Relaxed crystal structures

NaSrS (P4/nmm), relaxed in r2SCAN:
{"group": "P4/nmm", "origin": 2, "cell": {"a": 4.244, "c": 10.555}, "sites": [["Na", "2c", 0.25, 0.25, 0.4075], ["Sr", "2c", 0.25, 0.25, 0.8576], ["S", "2c", 0.25, 0.25, 0.1398]]}

LiSrS (P4/nmm), relaxed in r2SCAN:
{"group": "P4/nmm", "origin": 2, "cell": {"a": 4.218, "c": 9.364}, "sites": [["Li", "2c", 0.25, 0.25, 0.4097], ["Sr", "2c", 0.25, 0.25, 0.836], ["S", "2c", 0.25, 0.25, 0.1552]]}

LaTeS (P4/nmm), relaxed in r2SCAN:
{"group": "P4/nmm", "origin": 2, "cell": {"a": 4.356, "c": 8.671}, "sites": [["Te", "2a", 0.75, 0.25, 0], ["La", "2c", 0.25, 0.25, 0.3022], ["S", "2c", 0.25, 0.25, 0.6323]]}

ErSiS (P3m1), relaxed in r2SCAN:
{"group": "P3m1", "cell": {"a": 3.836, "c": 19.208}, "sites": [["S", "1a", 0, 0, 0], ["Er", "1b", "1/3", "2/3", 0.0805], ["S", "1c", "2/3", "1/3", 0.1608], ["Er", "1a", 0, 0, 0.2395], ["S", "1b", "1/3", "2/3", 0.3252], ["Er", "1c", "2/3", "1/3", 0.4103], ["S", "1a", 0, 0, 0.4896], ["Er", "1b", "1/3", "2/3", 0.5708], ["Si", "1c", "2/3", "1/3", 0.6757], ["Si", "1b", "1/3", "2/3", 0.7227], ["Si", "1b", "1/3", "2/3", 0.8443], ["Si", "1a", 0, 0, 0.8835]]}

ErSiS (P3m1), relaxed in r2SCAN:
{"group": "P3m1", "cell": {"a": 3.845, "c": 37.981}, "sites": [["S", "1a", 0, 0, 0], ["Er", "1b", "1/3", "2/3", 0.0407], ["S", "1c", "2/3", "1/3", 0.081], ["Er", "1a", 0, 0, 0.1208], ["S", "1b", "1/3", "2/3", 0.1637], ["Er", "1c", "2/3", "1/3", 0.2062], ["S", "1a", 0, 0, 0.2466], ["Er", "1b", "1/3", "2/3", 0.2872], ["S", "1c", "2/3", "1/3", 0.3294], ["Er", "1a", 0, 0, 0.3716], ["S", "1b", "1/3", "2/3", 0.4123], ["Er", "1c", "2/3", "1/3", 0.4527], ["S", "1a", 0, 0, 0.4951], ["Er", "1b", "1/3", "2/3", 0.5375], ["S", "1c", "2/3", "1/3", 0.5778], ["Er", "1a", 0, 0, 0.619], ["Si", "1b", "1/3", "2/3", 0.6716], ["Si", "1a", 0, 0, 0.6956], ["Si", "1a", 0, 0, 0.7571], ["Si", "1c", "2/3", "1/3", 0.7774], ["Si", "1c", "2/3", "1/3", 0.8395], ["Si", "1b", "1/3", "2/3", 0.8597], ["Si", "1b", "1/3", "2/3", 0.9217], ["Si", "1a", 0, 0, 0.9415]]}

ScSiS (P3m1), relaxed in PBEsol:
{"group": "P3m1", "cell": {"a": 3.721, "c": 36.196}, "sites": [["S", "1a", 0, 0, 0], ["Sc", "1b", "1/3", "2/3", 0.0397], ["S", "1c", "2/3", "1/3", 0.0784], ["Sc", "1a", 0, 0, 0.1165], ["S", "1b", "1/3", "2/3", 0.1585], ["Sc", "1c", "2/3", "1/3", 0.1999], ["S", "1a", 0, 0, 0.2387], ["Sc", "1b", "1/3", "2/3", 0.2777], ["S", "1c", "2/3", "1/3", 0.3189], ["Sc", "1a", 0, 0, 0.3602], ["S", "1b", "1/3", "2/3", 0.3991], ["Sc", "1c", "2/3", "1/3", 0.4378], ["S", "1a", 0, 0, 0.4794], ["Sc", "1b", "1/3", "2/3", 0.5214], ["S", "1c", "2/3", "1/3", 0.5598], ["Sc", "1a", 0, 0, 0.5981], ["Si", "1b", "1/3", "2/3", 0.6496], ["Si", "1a", 0, 0, 0.6765], ["Si", "1a", 0, 0, 0.7408], ["Si", "1c", "2/3", "1/3", 0.7638], ["Si", "1c", "2/3", "1/3", 0.8287], ["Si", "1b", "1/3", "2/3", 0.8518], ["Si", "1b", "1/3", "2/3", 0.9166], ["Si", "1a", 0, 0, 0.9393]]}

YSiS (P3m1), relaxed in r2SCAN:
{"group": "P3m1", "cell": {"a": 3.875, "c": 76.95}, "sites": [["S", "1a", 0, 0, 0], ["Y", "1b", "1/3", "2/3", 0.0205], ["S", "1c", "2/3", "1/3", 0.0409], ["Y", "1a", 0, 0, 0.0613], ["S", "1b", "1/3", "2/3", 0.0828], ["Y", "1c", "2/3", "1/3", 0.1041], ["S", "1a", 0, 0, 0.1248], ["Y", "1b", "1/3", "2/3", 0.1456], ["S", "1c", "2/3", "1/3", 0.1667], ["Y", "1a", 0, 0, 0.1878], ["S", "1b", "1/3", "2/3", 0.2087], ["Y", "1c", "2/3", "1/3", 0.2297], ["S", "1a", 0, 0, 0.2506], ["Y", "1b", "1/3", "2/3", 0.2716], ["S", "1c", "2/3", "1/3", 0.2926], ["Y", "1a", 0, 0, 0.3138], ["S", "1b", "1/3", "2/3", 0.3346], ["Y", "1c", "2/3", "1/3", 0.3554], ["S", "1a", 0, 0, 0.3766], ["Y", "1b", "1/3", "2/3", 0.3977], ["S", "1c", "2/3", "1/3", 0.4186], ["Y", "1a", 0, 0, 0.4395], ["S", "1b", "1/3", "2/3", 0.4605], ["Y", "1c", "2/3", "1/3", 0.4815], ["S", "1a", 0, 0, 0.5025], ["Y", "1b", "1/3", "2/3", 0.5235], ["S", "1c", "2/3", "1/3", 0.5444], ["Y", "1a", 0, 0, 0.5653], ["S", "1b", "1/3", "2/3", 0.5864], ["Y", "1c", "2/3", "1/3", 0.6076], ["S", "1a", 0, 0, 0.6282], ["Y", "1b", "1/3", "2/3", 0.6493], ["Si", "1c", "2/3", "1/3", 0.6757], ["Si", "1b", "1/3", "2/3", 0.6874], ["Si", "1b", "1/3", "2/3", 0.7178], ["Si", "1a", 0, 0, 0.7277], ["Si", "1a", 0, 0, 0.7584], ["Si", "1c", "2/3", "1/3", 0.7684], ["Si", "1c", "2/3", "1/3", 0.7991], ["Si", "1b", "1/3", "2/3", 0.8091], ["Si", "1b", "1/3", "2/3", 0.8398], ["Si", "1a", 0, 0, 0.8498], ["Si", "1a", 0, 0, 0.8805], ["Si", "1c", "2/3", "1/3", 0.8904], ["Si", "1c", "2/3", "1/3", 0.9211], ["Si", "1b", "1/3", "2/3", 0.9309], ["Si", "1b", "1/3", "2/3", 0.9616], ["Si", "1a", 0, 0, 0.9712]]}

YSiS (P3m1), relaxed in PBEsol:
{"group": "P3m1", "cell": {"a": 3.846, "c": 76.084}, "sites": [["S", "1a", 0, 0, 0], ["Y", "1b", "1/3", "2/3", 0.0205], ["S", "1c", "2/3", "1/3", 0.0408], ["Y", "1a", 0, 0, 0.0612], ["S", "1b", "1/3", "2/3", 0.0824], ["Y", "1c", "2/3", "1/3", 0.1036], ["S", "1a", 0, 0, 0.1242], ["Y", "1b", "1/3", "2/3", 0.145], ["S", "1c", "2/3", "1/3", 0.1659], ["Y", "1a", 0, 0, 0.1868], ["S", "1b", "1/3", "2/3", 0.2077], ["Y", "1c", "2/3", "1/3", 0.2285], ["S", "1a", 0, 0, 0.2494], ["Y", "1b", "1/3", "2/3", 0.2702], ["S", "1c", "2/3", "1/3", 0.2911], ["Y", "1a", 0, 0, 0.3121], ["S", "1b", "1/3", "2/3", 0.3328], ["Y", "1c", "2/3", "1/3", 0.3535], ["S", "1a", 0, 0, 0.3745], ["Y", "1b", "1/3", "2/3", 0.3955], ["S", "1c", "2/3", "1/3", 0.4162], ["Y", "1a", 0, 0, 0.437], ["S", "1b", "1/3", "2/3", 0.4579], ["Y", "1c", "2/3", "1/3", 0.4788], ["S", "1a", 0, 0, 0.4997], ["Y", "1b", "1/3", "2/3", 0.5206], ["S", "1c", "2/3", "1/3", 0.5414], ["Y", "1a", 0, 0, 0.5621], ["S", "1b", "1/3", "2/3", 0.5831], ["Y", "1c", "2/3", "1/3", 0.6042], ["S", "1a", 0, 0, 0.6247], ["Y", "1b", "1/3", "2/3", 0.6454], ["Si", "1c", "2/3", "1/3", 0.6718], ["Si", "1b", "1/3", "2/3", 0.6838], ["Si", "1b", "1/3", "2/3", 0.7145], ["Si", "1a", 0, 0, 0.7246], ["Si", "1a", 0, 0, 0.7555], ["Si", "1c", "2/3", "1/3", 0.7658], ["Si", "1c", "2/3", "1/3", 0.7967], ["Si", "1b", "1/3", "2/3", 0.807], ["Si", "1b", "1/3", "2/3", 0.8379], ["Si", "1a", 0, 0, 0.8481], ["Si", "1a", 0, 0, 0.879], ["Si", "1c", "2/3", "1/3", 0.8892], ["Si", "1c", "2/3", "1/3", 0.9201], ["Si", "1b", "1/3", "2/3", 0.9302], ["Si", "1b", "1/3", "2/3", 0.9611], ["Si", "1a", 0, 0, 0.9709]]}

YSiS (P31m), relaxed in r2SCAN:
{"group": "P31m", "cell": {"a": 6.768, "c": 35.469}, "sites": [["S", "3c", 0.6795, 0, 0], ["Y", "2b", "1/3", "2/3", 0.0398], ["S", "3c", 0.3411, 0, 0.0861], ["Y", "3c", 0.6675, 0, 0.1334], ["S", "1a", 0, 0, 0.1798], ["Si", "2b", "1/3", "2/3", 0.1798], ["Y", "3c", 0.3326, 0, 0.2261], ["S", "3c", 0.6616, 0, 0.2736], ["Y", "2b", "1/3", "2/3", 0.3183], ["S", "3c", 0.3389, 0, 0.3635], ["Y", "3c", 0.6728, 0, 0.4096], ["Si", "1a", 0, 0, 0.4552], ["S", "2b", "1/3", "2/3", 0.4553], ["Y", "3c", 0.3266, 0, 0.5008], ["S", "3c", 0.661, 0, 0.5467], ["Y", "2b", "1/3", "2/3", 0.5925], ["S", "3c", 0.3357, 0, 0.6365], ["Y", "3c", 0.6701, 0, 0.6819], ["Si", "1a", 0, 0, 0.739], ["Si", "2b", "1/3", "2/3", 0.7388], ["Si", "3c", 0.6664, 0, 0.7638], ["Si", "3c", 0.6667, 0, 0.8296], ["Si", "3c", 0.3332, 0, 0.8508], ["Si", "3c", 0.3324, 0, 0.9179], ["Si", "3c", 0.665, 0, 0.9393]]}

YSiS (P4/nmm), relaxed in r2SCAN:
{"group": "P4/nmm", "origin": 2, "cell": {"a": 3.694, "c": 8.891}, "sites": [["Y", "2c", 0.25, 0.25, 0.2908], ["Si", "2a", 0.75, 0.25, 0], ["S", "2c", 0.25, 0.25, 0.6217]]}
